Relaxed structures: Pbcn CaB2O4(001) on P4mm BaTiO3(210)

2 cells of CaB2O4(001) on 3 of BaTiO3(210), with [010] along [1-20]; the film is strained by +4.2% and +4.0% in the plane and −4.1% along its normal. The learned potential PET-MAD placed the film on the substrate, for up to three pairs of terminations. DFT then relaxed up to 6 Å on each side of the interface, with the rest of the substrate held and the rest of the film rigid, and the same atoms of each slab alone.

The interface (48 B, 33 Ba, 24 Ca, 195 O and 33 Ti atoms), relaxed in r2SCAN+rVV10:
333
Lattice="0 8.891 0 -12.1137 0 0 0 0 50.4" pbc="T T F"
O -10.15 1.147 7.04
O -6.112 1.147 7.04
O -2.075 1.147 7.04
Ba -8.103 5.435 7.172
Ba -4.065 5.435 7.172
Ba -0.027 5.435 7.172
O -8.145 2.899 7.828
O -4.107 2.899 7.828
O -0.069 2.899 7.828
O -10.139 7.042 7.894
O -6.101 7.042 7.894
O -2.063 7.042 7.894
Ti -10.059 2.573 8.017
Ti -6.021 2.573 8.017
Ti -1.983 2.573 8.017
Ba -12.102 0.02 8.472
Ba -8.064 0.02 8.472
Ba -4.026 0.02 8.472
O -10.158 4.552 8.627
O -6.12 4.552 8.627
O -2.083 4.552 8.627
Ti -10.067 6.312 9.603
O -8.152 6.265 9.635
Ti -6.029 6.312 9.603
O -4.114 6.265 9.635
Ti -1.991 6.312 9.603
O -0.076 6.265 9.635
O -10.14 1.81 9.679
O -6.102 1.81 9.679
O -2.064 1.81 9.679
O -10.159 8.04 10.521
O -6.122 8.04 10.521
O -2.084 8.04 10.521
Ba -12.105 3.605 10.574
Ba -8.067 3.605 10.574
Ba -4.029 3.605 10.574
Ti -9.999 0.859 11.44
O -8.175 0.886 11.401
Ti -5.961 0.859 11.44
O -4.137 0.886 11.401
Ti -1.923 0.859 11.44
O -0.099 0.886 11.401
O -10.143 5.321 11.441
O -6.105 5.321 11.441
O -2.067 5.321 11.441
O -10.139 2.667 12.31
O -6.101 2.667 12.31
O -2.063 2.667 12.31
Ba -12.101 7.113 12.31
Ba -8.063 7.113 12.31
Ba -4.025 7.113 12.31
O -10.139 0 13.2
O -6.101 0 13.2
O -2.063 0 13.2
Ti -10.026 4.446 13.2
O -8.161 4.446 13.2
Ti -5.989 4.446 13.2
O -4.123 4.446 13.2
Ti -1.951 4.446 13.2
O -0.085 4.446 13.2
Ba -12.101 1.778 14.089
Ba -8.063 1.778 14.089
Ba -4.025 1.778 14.089
O -10.139 6.224 14.089
O -6.101 6.224 14.089
O -2.063 6.224 14.089
O -10.139 3.556 14.978
O -6.101 3.556 14.978
O -2.063 3.556 14.978
Ti -10.026 8.002 14.978
O -8.161 8.002 14.978
Ti -5.989 8.002 14.978
O -4.123 8.002 14.978
Ti -1.951 8.002 14.978
O -0.085 8.002 14.978
O -10.139 0.889 15.867
O -6.101 0.889 15.867
O -2.063 0.889 15.867
Ba -12.101 5.335 15.867
Ba -8.063 5.335 15.867
Ba -4.025 5.335 15.867
Ti -10.026 2.667 16.756
O -8.161 2.667 16.756
Ti -5.989 2.667 16.756
O -4.123 2.667 16.756
Ti -1.951 2.667 16.756
O -0.085 2.667 16.756
O -10.139 7.113 16.756
O -6.101 7.113 16.756
O -2.063 7.113 16.756
Ba -12.101 0 17.645
Ba -8.063 0 17.645
Ba -4.025 0 17.645
O -10.139 4.446 17.645
O -6.101 4.446 17.645
O -2.063 4.446 17.645
O -10.139 1.778 18.534
O -6.101 1.778 18.534
O -2.063 1.778 18.534
Ti -10.026 6.224 18.534
O -8.161 6.224 18.534
Ti -5.989 6.224 18.534
O -4.123 6.224 18.534
Ti -1.951 6.224 18.534
O -0.085 6.224 18.534
Ba -12.101 3.556 19.423
Ba -8.063 3.556 19.423
Ba -4.025 3.556 19.423
O -10.139 8.002 19.423
O -6.101 8.002 19.423
O -2.063 8.002 19.423
Ti -10.026 0.889 20.312
O -8.161 0.889 20.312
Ti -5.989 0.889 20.312
O -4.123 0.889 20.312
Ti -1.951 0.889 20.312
O -0.085 0.889 20.312
O -10.139 5.335 20.312
O -6.101 5.335 20.312
O -2.063 5.335 20.312
O -10.145 2.706 21.221
O -2.086 2.714 21.233
Ba -12.097 7.167 21.227
Ba -4.015 7.161 21.216
O -6.104 2.718 21.257
Ba -8.076 7.178 21.251
O -10.149 0.061 22.016
O -6.095 0.068 22.038
O -2.075 0.065 21.998
Ti -10.019 4.503 22.036
Ti -5.978 4.49 22.049
Ti -1.949 4.503 22.014
O -0.119 4.431 22.128
O -8.169 4.43 22.182
O -4.134 4.444 22.152
Ba -4.014 1.702 22.893
Ba -0.03 1.693 22.912
Ba -8.085 1.711 22.992
O -10.162 6.162 22.952
O -6.113 6.203 22.987
O -2.086 6.155 22.988
O -4.077 7.945 23.784
O -0.107 7.987 23.775
O -8.191 7.987 23.866
O -10.282 3.53 23.988
Ti -5.916 7.912 23.986
Ti -10.072 7.97 24.046
O -2.075 3.511 24.114
O -6.047 3.622 24.104
Ti -1.927 7.878 24.064
O -2.144 0.849 24.764
O -10.211 0.931 24.758
O -6.012 0.853 24.798
Ba -12.103 5.332 24.792
Ba -3.971 5.407 24.845
Ba -8.068 5.486 24.818
Ti -2.077 2.403 25.543
Ti -5.848 2.456 25.513
Ti -10.241 2.56 25.494
O -10.281 7.027 25.49
O -8.282 2.865 25.59
O -1.932 6.97 25.572
O -5.927 7.1 25.567
O -0.229 2.565 25.929
O -4.064 2.744 25.875
O -10.489 4.126 26.885
B -8.06 2.687 27.021
O -6.668 2.364 27.242
O -9.14 1.765 27.447
B -9.447 4.706 27.514
B -9.527 0.429 27.602
O -8.528 8.336 27.618
Ca -6.04 8.412 27.593
O -8.27 4.025 27.708
O -10.818 0.218 27.797
O -9.532 6.085 27.825
O -7.18 6.474 27.833
B -8.412 6.938 27.785
O -2.417 1.937 28.015
O -3.017 4.263 28.023
Ca -11.849 7.178 28.056
Ca -11.943 2.321 28.204
O -3.324 8.593 28.349
B -3.386 2.927 28.387
Ca -5.928 4.628 28.355
B -2.247 0.569 28.483
B -1.97 5.062 28.494
O -2.207 6.458 28.553
B -3.402 7.19 28.581
O -0.741 4.619 28.785
O -4.628 6.69 28.773
O -1.048 0.263 28.961
O -4.511 2.732 29.037
O -6.873 0.168 29.967
O -10.726 2.511 30.122
O -10.818 6.938 30.162
B -8.143 8.739 30.238
B -9.464 2.104 30.292
O -6.913 4.752 30.327
B -9.553 6.54 30.346
O -9.234 0.712 30.393
B -8.178 4.335 30.406
O -8.426 7.359 30.434
O -8.354 2.931 30.455
O -9.325 5.139 30.485
Ca -5.823 2.178 30.88
Ca -11.839 4.587 30.949
Ca -11.89 0.125 30.986
Ca -5.772 6.822 30.972
O -2.264 5.186 31.512
O -3.22 7.405 31.503
O -2.326 0.744 31.62
B -2.089 6.589 31.64
B -2.109 2.146 31.716
O -3.222 2.978 31.665
B -3.409 4.385 31.692
B -3.436 8.796 31.668
O -4.712 0.28 31.817
O -0.83 2.529 31.805
O -4.639 4.851 31.863
O -0.848 7.021 31.852
O -10.748 0.116 32.991
O -6.887 2.326 32.994
O -10.748 4.562 32.991
O -6.887 6.772 32.994
B -9.487 0.524 33.154
B -8.145 2.742 33.154
B -9.487 4.969 33.154
B -8.145 7.188 33.154
O -9.276 1.925 33.257
O -8.36 4.144 33.256
O -9.276 6.37 33.257
O -8.36 8.589 33.256
Ca -5.775 0.291 33.881
Ca -11.833 2.506 33.867
Ca -5.775 4.737 33.881
Ca -11.833 6.951 33.867
O -2.303 1.913 34.491
O -3.223 4.146 34.49
O -2.303 6.359 34.491
O -3.223 8.591 34.49
B -2.088 0.512 34.593
B -3.427 2.744 34.592
B -2.088 4.958 34.593
B -3.427 7.189 34.592
O -0.829 0.098 34.753
O -4.69 2.345 34.76
O -0.829 4.543 34.753
O -4.69 6.79 34.76
O -6.886 0.271 35.917
O -10.739 2.502 35.916
O -6.886 4.717 35.917
O -10.739 6.948 35.916
B -9.48 2.091 36.075
B -8.146 4.311 36.077
B -9.48 6.536 36.075
B -8.146 8.756 36.077
O -9.274 0.689 36.179
O -8.348 2.909 36.18
O -9.274 5.135 36.179
O -8.348 7.354 36.18
Ca -11.848 0.087 36.799
Ca -5.793 2.318 36.801
Ca -11.848 4.533 36.799
Ca -5.793 6.763 36.801
O -2.292 0.676 37.418
O -3.21 2.916 37.419
O -2.292 5.122 37.418
O -3.21 7.361 37.419
B -2.088 2.08 37.515
B -3.429 4.316 37.523
B -2.088 6.526 37.515
B -3.429 8.762 37.523
O -4.687 0.288 37.683
O -0.829 2.49 37.681
O -4.687 4.733 37.683
O -0.829 6.935 37.681
O -10.748 0.116 38.843
O -6.887 2.326 38.846
O -10.748 4.562 38.843
O -6.887 6.772 38.846
B -9.484 0.509 39.005
B -8.148 2.729 39.006
B -9.484 4.954 39.005
B -8.148 7.175 39.006
O -9.271 1.907 39.112
O -8.361 4.128 39.108
O -9.271 6.352 39.112
O -8.361 8.573 39.108
Ca -5.829 0.283 39.737
Ca -11.797 2.502 39.729
Ca -5.829 4.729 39.737
Ca -11.797 6.947 39.729
O -2.302 1.873 40.303
O -3.216 4.096 40.305
O -2.302 6.318 40.303
O -3.216 8.541 40.305
B -2.094 0.475 40.405
B -3.422 2.699 40.408
B -2.094 4.921 40.405
B -3.422 7.144 40.408
O -0.835 0.068 40.58
O -4.682 2.292 40.585
O -0.835 4.513 40.58
O -4.682 6.737 40.585
O -6.976 0.506 41.728
O -10.657 2.727 41.725
O -6.976 4.952 41.728
O -10.657 7.172 41.725
B -8.178 0.059 42.083
B -9.454 2.281 42.082
B -8.178 4.504 42.083
B -9.454 6.727 42.082
O -9.293 0.885 42.302
O -8.339 3.108 42.301
O -9.293 5.33 42.302
O -8.339 7.554 42.301
Ca -5.589 2.189 42.648
Ca -12.037 4.412 42.642
Ca -5.589 6.634 42.648
Ca -12.037 8.858 42.642
O -4.706 0.074 43.269
O -2.298 0.498 43.328
B -2.072 1.908 43.325
O -0.81 2.299 43.268
O -3.217 2.72 43.332
B -3.443 4.13 43.327
O -4.706 4.52 43.269
O -2.298 4.943 43.328
B -2.072 6.354 43.325
O -0.81 6.745 43.268
O -3.217 7.165 43.332
B -3.443 8.576 43.327

The strained slab of Pbcn CaB2O4(001) alone (48 B, 24 Ca and 96 O atoms), relaxed in r2SCAN+rVV10:
168
Lattice="0 8.891 0 -12.1137 0 0 0 0 30.24" pbc="T T F"
B -9.5 0.7 7.138
O -9.276 2.112 7.139
B -8.132 2.923 7.138
O -8.355 4.335 7.14
B -9.499 5.146 7.138
O -9.275 6.558 7.139
B -8.131 7.368 7.138
O -8.356 8.78 7.14
O -10.762 0.311 7.171
O -6.87 2.533 7.173
O -10.761 4.756 7.172
O -6.869 6.978 7.173
Ca -5.998 0.423 7.81
Ca -11.633 2.647 7.807
Ca -5.998 4.869 7.81
Ca -11.633 7.093 7.807
O -2.284 1.699 8.161
O -3.239 3.921 8.162
O -2.284 6.144 8.162
O -3.239 8.367 8.162
B -2.123 0.301 8.38
B -3.4 2.523 8.382
B -2.123 4.747 8.38
B -3.4 6.969 8.382
O -4.602 2.078 8.74
O -0.92 4.301 8.735
O -4.602 6.524 8.74
O -0.919 8.746 8.735
O -6.896 0.318 9.872
O -10.739 2.541 9.869
O -6.895 4.763 9.872
O -10.739 6.986 9.87
B -9.481 2.133 10.056
B -8.153 4.355 10.058
B -9.481 6.578 10.056
B -8.154 8.801 10.058
O -9.275 0.736 10.16
O -8.36 2.958 10.161
O -9.275 5.181 10.16
O -8.36 7.403 10.161
Ca -11.901 0.089 10.738
Ca -5.736 2.31 10.743
Ca -11.901 4.535 10.738
Ca -5.736 6.756 10.743
O -2.302 0.707 11.351
O -3.218 2.93 11.354
O -2.301 5.152 11.351
O -3.218 7.375 11.354
B -2.093 2.107 11.458
B -3.427 4.33 11.459
B -2.093 6.553 11.458
B -3.426 8.775 11.459
O -4.687 0.286 11.626
O -0.832 2.508 11.623
O -4.687 4.731 11.626
O -0.832 6.954 11.623
O -10.75 0.099 12.774
O -6.89 2.308 12.777
O -10.75 4.544 12.774
O -6.89 6.754 12.777
B -9.49 0.506 12.937
B -8.148 2.725 12.937
B -9.49 4.951 12.937
B -8.148 7.17 12.937
O -9.278 1.907 13.04
O -8.363 4.126 13.038
O -9.278 6.353 13.04
O -8.363 8.572 13.038
Ca -5.778 0.274 13.664
Ca -11.836 2.488 13.65
Ca -5.778 4.719 13.664
Ca -11.836 6.933 13.65
O -2.305 1.896 14.273
O -3.225 4.128 14.273
O -2.305 6.341 14.273
O -3.225 8.574 14.273
B -2.09 0.495 14.376
B -3.43 2.726 14.375
B -2.09 4.94 14.376
B -3.43 7.172 14.375
O -0.832 0.08 14.536
O -4.693 2.327 14.543
O -0.832 4.526 14.536
O -4.693 6.773 14.543
O -6.888 0.254 15.7
O -10.742 2.485 15.699
O -6.888 4.699 15.7
O -10.742 6.93 15.699
B -9.482 2.073 15.857
B -8.149 4.293 15.86
B -9.482 6.519 15.857
B -8.149 8.739 15.86
O -9.276 0.672 15.961
O -8.351 2.891 15.963
O -9.276 5.117 15.961
O -8.351 7.336 15.963
Ca -11.851 0.07 16.582
Ca -5.796 2.3 16.584
Ca -11.851 4.515 16.582
Ca -5.796 6.746 16.584
O -2.295 0.659 17.2
O -3.212 2.898 17.202
O -2.295 5.104 17.2
O -3.212 7.343 17.202
B -2.091 2.062 17.297
B -3.432 4.298 17.306
B -2.091 6.508 17.297
B -3.432 8.744 17.306
O -4.69 0.27 17.466
O -0.832 2.472 17.464
O -4.69 4.716 17.466
O -0.832 6.918 17.464
O -10.75 0.099 18.625
O -6.89 2.308 18.628
O -10.75 4.544 18.625
O -6.89 6.754 18.628
B -9.486 0.491 18.788
B -8.151 2.712 18.789
B -9.486 4.936 18.788
B -8.151 7.157 18.789
O -9.274 1.889 18.894
O -8.364 4.11 18.891
O -9.274 6.334 18.894
O -8.364 8.556 18.891
Ca -5.832 0.266 19.52
Ca -11.799 2.484 19.511
Ca -5.832 4.711 19.52
Ca -11.799 6.929 19.511
O -2.305 1.855 20.085
O -3.219 4.078 20.088
O -2.305 6.301 20.085
O -3.219 8.524 20.088
B -2.096 0.458 20.188
B -3.425 2.681 20.191
B -2.096 4.903 20.188
B -3.425 7.126 20.191
O -0.838 0.05 20.362
O -4.684 2.274 20.368
O -0.838 4.496 20.362
O -4.684 6.72 20.368
O -6.978 0.489 21.51
O -10.659 2.709 21.508
O -6.978 4.934 21.51
O -10.659 7.155 21.508
B -8.18 0.041 21.865
B -9.457 2.264 21.864
B -8.18 4.487 21.865
B -9.457 6.709 21.864
O -9.296 0.867 22.084
O -8.342 3.091 22.083
O -9.296 5.313 22.084
O -8.342 7.536 22.083
Ca -5.592 2.171 22.431
Ca -12.04 4.395 22.425
Ca -5.592 6.617 22.431
Ca -12.04 8.84 22.425
O -4.708 0.057 23.052
O -2.301 0.48 23.111
B -2.075 1.891 23.108
O -0.813 2.282 23.051
O -3.22 2.702 23.114
B -3.446 4.113 23.109
O -4.708 4.502 23.052
O -2.301 4.926 23.111
B -2.075 6.336 23.108
O -0.813 6.727 23.051
O -3.22 7.148 23.114
B -3.446 8.558 23.109

The interface (48 B, 33 Ba, 24 Ca, 195 O and 33 Ti atoms), relaxed in r2SCAN+rVV10:
333
Lattice="0 8.891 0 -12.1137 0 0 0 0 50.4" pbc="T T F"
O -8.236 2.6 6.699
O -4.198 2.6 6.699
O -0.16 2.6 6.699
Ti -10.056 2.871 7.131
Ti -6.018 2.871 7.131
Ti -1.98 2.871 7.131
O -10.118 7.292 7.142
O -6.081 7.292 7.142
O -2.043 7.292 7.142
Ba -8.084 8.812 7.779
Ba -4.046 8.812 7.779
Ba -0.008 8.812 7.779
O -10.139 4.438 7.877
O -6.101 4.438 7.877
O -2.063 4.438 7.877
O -10.162 1.781 8.532
O -6.124 1.781 8.532
O -2.086 1.781 8.532
Ti -10.031 6.333 8.587
Ti -5.993 6.333 8.587
Ti -1.955 6.333 8.587
O -8.168 6.262 8.812
O -4.13 6.262 8.812
O -0.092 6.262 8.812
Ba -12.109 3.646 9.72
Ba -8.071 3.646 9.72
Ba -4.033 3.646 9.72
O -10.164 8.058 9.69
O -6.126 8.058 9.69
O -2.088 8.058 9.69
O -8.183 0.906 10.483
O -4.145 0.906 10.483
O -0.107 0.906 10.483
Ti -10.019 0.82 10.62
Ti -5.981 0.82 10.62
Ti -1.944 0.82 10.62
O -10.146 5.273 10.633
O -6.108 5.273 10.633
O -2.07 5.273 10.633
O -10.153 2.625 11.406
O -6.115 2.625 11.406
O -2.077 2.625 11.406
Ba -12.102 7.054 11.401
Ba -8.065 7.054 11.401
Ba -4.027 7.054 11.401
O -10.139 0 12.334
O -6.101 0 12.334
O -2.063 0 12.334
Ti -10.026 4.446 12.334
O -8.161 4.446 12.334
Ti -5.989 4.446 12.334
O -4.123 4.446 12.334
Ti -1.951 4.446 12.334
O -0.085 4.446 12.334
Ba -12.101 1.778 13.223
Ba -8.063 1.778 13.223
Ba -4.025 1.778 13.223
O -10.139 6.224 13.223
O -6.101 6.224 13.223
O -2.063 6.224 13.223
O -10.139 3.556 14.112
O -6.101 3.556 14.112
O -2.063 3.556 14.112
Ti -10.026 8.002 14.112
O -8.161 8.002 14.112
Ti -5.989 8.002 14.112
O -4.123 8.002 14.112
Ti -1.951 8.002 14.112
O -0.085 8.002 14.112
O -10.139 0.889 15.001
O -6.101 0.889 15.001
O -2.063 0.889 15.001
Ba -12.101 5.335 15.001
Ba -8.063 5.335 15.001
Ba -4.025 5.335 15.001
Ti -10.026 2.667 15.89
O -8.161 2.667 15.89
Ti -5.989 2.667 15.89
O -4.123 2.667 15.89
Ti -1.951 2.667 15.89
O -0.085 2.667 15.89
O -10.139 7.113 15.89
O -6.101 7.113 15.89
O -2.063 7.113 15.89
Ba -12.101 0 16.779
Ba -8.063 0 16.779
Ba -4.025 0 16.779
O -10.139 4.446 16.779
O -6.101 4.446 16.779
O -2.063 4.446 16.779
O -10.139 1.778 17.668
O -6.101 1.778 17.668
O -2.063 1.778 17.668
Ti -10.026 6.224 17.668
O -8.161 6.224 17.668
Ti -5.989 6.224 17.668
O -4.123 6.224 17.668
Ti -1.951 6.224 17.668
O -0.085 6.224 17.668
Ba -12.101 3.556 18.557
Ba -8.063 3.556 18.557
Ba -4.025 3.556 18.557
O -10.139 8.002 18.557
O -6.101 8.002 18.557
O -2.063 8.002 18.557
Ti -10.026 0.889 19.446
O -8.161 0.889 19.446
Ti -5.989 0.889 19.446
O -4.123 0.889 19.446
Ti -1.951 0.889 19.446
O -0.085 0.889 19.446
O -10.139 5.335 19.446
O -6.101 5.335 19.446
O -2.063 5.335 19.446
O -10.138 2.705 20.347
O -6.106 2.695 20.332
Ba -12.108 7.122 20.334
Ba -4.01 7.122 20.33
O -2.062 2.691 20.386
Ba -8.076 7.143 20.362
O -6.11 0.043 21.19
O -2.058 0.017 21.169
O -10.15 0.064 21.203
Ti -9.995 4.475 21.19
O -8.175 4.468 21.242
Ti -5.971 4.485 21.17
Ti -1.929 4.42 21.281
O -0.09 4.447 21.291
O -4.146 4.46 21.26
Ba -4.023 1.739 22.044
Ba -12.087 1.737 22.097
Ba -8.078 1.729 22.055
O -10.168 6.214 22.132
O -6.122 6.206 22.111
O -2.063 6.225 22.102
O -10.112 3.593 23.042
O -6.138 3.575 22.975
Ti -5.995 7.908 23.025
Ti -1.957 7.851 23.008
O -8.184 8.002 23.006
O -4.103 7.968 22.963
O -0.074 7.98 22.998
O -2.09 3.698 23.111
Ti -10.085 7.907 23.084
O -2.039 0.849 23.808
O -6.086 0.842 23.985
O -10.214 0.843 24.14
Ba -12.035 5.278 24.059
Ba -4.079 5.329 24.128
Ba -8.071 5.357 24.207
Ti -6.02 2.692 24.532
O -4.129 2.596 24.637
Ti -9.968 2.715 24.648
Ti -1.983 2.424 24.706
O -8.092 2.51 24.665
O -10.182 7.147 24.731
O -6.098 7.167 24.683
O -2.049 7.159 24.742
O -0.129 2.621 24.757
Ba -4.019 0.014 25.518
Ba -8.063 8.755 25.552
O -6.074 4.165 25.67
Ba -0.099 8.843 25.677
O -10.065 3.985 25.898
O -2.216 1.79 26.372
B -5.7 4.14 27.096
O -4.386 4.546 27.374
O -5.802 2.607 27.532
O -8.221 6.841 27.55
B -6.871 1.784 27.746
O -8.186 2.022 27.673
O -6.838 4.9 27.776
B -7.023 6.28 27.758
O -6.624 0.375 27.939
O -5.837 7.032 27.985
Ca -9.126 4.135 28.055
B -5.547 8.401 28.075
O -4.261 8.733 28.104
Ca -3.3 2.444 28.301
O -11.868 0.738 28.453
Ca -3.56 6.315 28.459
O -0.756 7.451 28.594
Ca -9.3 0.061 28.724
O -0.581 2.975 28.78
O -11.912 5.241 28.846
B -11.633 2.1 28.864
B -0.877 8.854 28.892
B -0.854 4.34 28.99
B -11.762 6.641 28.965
O -10.386 2.369 29.25
O -2.133 4.649 29.257
O -1.946 0.484 29.424
O -10.597 7.15 29.355
O -8.282 4.379 30.329
O -4.358 2.236 30.404
B -7.024 4.779 30.544
O -4.409 6.511 30.537
B -5.63 2.595 30.587
O -8.199 8.81 30.595
B -6.931 0.327 30.699
O -6.721 1.723 30.73
O -5.901 3.97 30.698
O -6.817 6.178 30.722
B -5.658 6.955 30.679
O -5.82 8.373 30.778
Ca -3.298 0.238 31.235
Ca -9.347 2.48 31.329
Ca -9.38 6.75 31.332
Ca -3.203 4.557 31.385
O -11.909 1.761 31.92
O -0.682 3.994 31.906
B -0.909 2.593 32.025
B -11.682 4.825 32.038
O -11.884 6.221 31.952
O -0.721 8.43 31.992
B -11.703 0.357 32.056
B -0.911 7.031 32.07
O -2.179 2.228 32.2
O -10.416 4.426 32.2
O -2.155 6.583 32.215
O -10.442 8.845 32.198
O -4.372 0.166 33.357
O -8.233 2.376 33.354
O -4.372 4.611 33.357
O -8.233 6.821 33.354
B -6.972 1.968 33.517
B -5.63 4.195 33.516
B -6.972 6.414 33.517
B -5.63 8.64 33.516
O -6.761 0.567 33.619
O -5.845 2.794 33.618
O -6.761 5.012 33.619
O -5.845 7.239 33.618
Ca -3.26 2.201 34.244
Ca -9.318 4.432 34.23
Ca -3.26 6.646 34.244
Ca -9.318 8.877 34.23
O -11.902 0.579 34.853
O -0.708 2.792 34.853
O -11.902 5.024 34.853
O -0.708 7.237 34.853
B -11.686 1.98 34.956
B -0.912 4.194 34.955
B -11.686 6.425 34.956
B -0.912 8.639 34.955
O -2.175 0.147 35.123
O -10.428 2.394 35.116
O -2.175 4.593 35.123
O -10.428 6.84 35.116
O -4.371 2.221 36.28
O -8.224 4.435 36.279
O -4.371 6.666 36.28
O -8.224 8.881 36.279
B -6.965 0.401 36.437
B -5.631 2.627 36.44
B -6.965 4.847 36.437
B -5.631 7.072 36.44
O -6.759 1.803 36.541
O -5.833 4.029 36.543
O -6.759 6.248 36.541
O -5.833 8.475 36.543
Ca -3.278 0.174 37.164
Ca -9.333 2.405 37.162
Ca -3.278 4.62 37.164
Ca -9.333 6.85 37.162
O -11.891 1.816 37.78
O -0.695 4.022 37.782
O -11.891 6.261 37.78
O -0.695 8.467 37.782
B -11.687 0.412 37.877
B -0.914 2.621 37.885
B -11.687 4.857 37.877
B -0.914 7.067 37.885
O -10.428 0.002 38.043
O -2.172 2.204 38.045
O -10.428 4.448 38.043
O -2.172 6.65 38.045
O -4.372 0.166 39.208
O -8.233 2.376 39.205
O -4.372 4.611 39.208
O -8.233 6.821 39.205
B -6.969 1.983 39.367
B -5.633 4.208 39.369
B -6.969 6.429 39.367
B -5.633 8.654 39.369
O -6.756 0.585 39.474
O -5.846 2.81 39.471
O -6.756 5.031 39.474
O -5.846 7.255 39.471
Ca -3.314 2.209 40.1
Ca -9.282 4.436 40.091
Ca -3.314 6.654 40.1
Ca -9.282 8.881 40.091
O -11.901 0.619 40.665
O -0.701 2.842 40.667
O -11.901 5.065 40.665
O -0.701 7.287 40.667
B -11.692 2.017 40.767
B -0.907 4.239 40.771
B -11.692 6.462 40.767
B -0.907 8.684 40.771
O -2.167 0.2 40.947
O -10.434 2.424 40.942
O -2.167 4.646 40.947
O -10.434 6.87 40.942
O -4.461 1.986 42.09
O -8.142 4.211 42.088
O -4.461 6.431 42.09
O -8.142 8.656 42.088
B -6.939 0.211 42.444
B -5.663 2.433 42.445
B -6.939 4.656 42.444
B -5.663 6.879 42.445
O -6.778 1.607 42.664
O -5.824 3.829 42.663
O -6.778 6.053 42.664
O -5.824 8.275 42.663
Ca -3.074 0.303 43.011
Ca -9.522 2.525 43.004
Ca -3.074 4.748 43.011
Ca -9.522 6.971 43.004
O -10.409 0.193 43.631
O -2.191 2.418 43.631
O -10.409 4.638 43.631
O -2.191 6.863 43.631
B -11.671 0.584 43.688
O -11.897 1.994 43.69
B -0.928 2.807 43.689
O -0.702 4.218 43.694
B -11.671 5.029 43.688
O -11.897 6.44 43.69
B -0.928 7.253 43.689
O -0.702 8.663 43.694
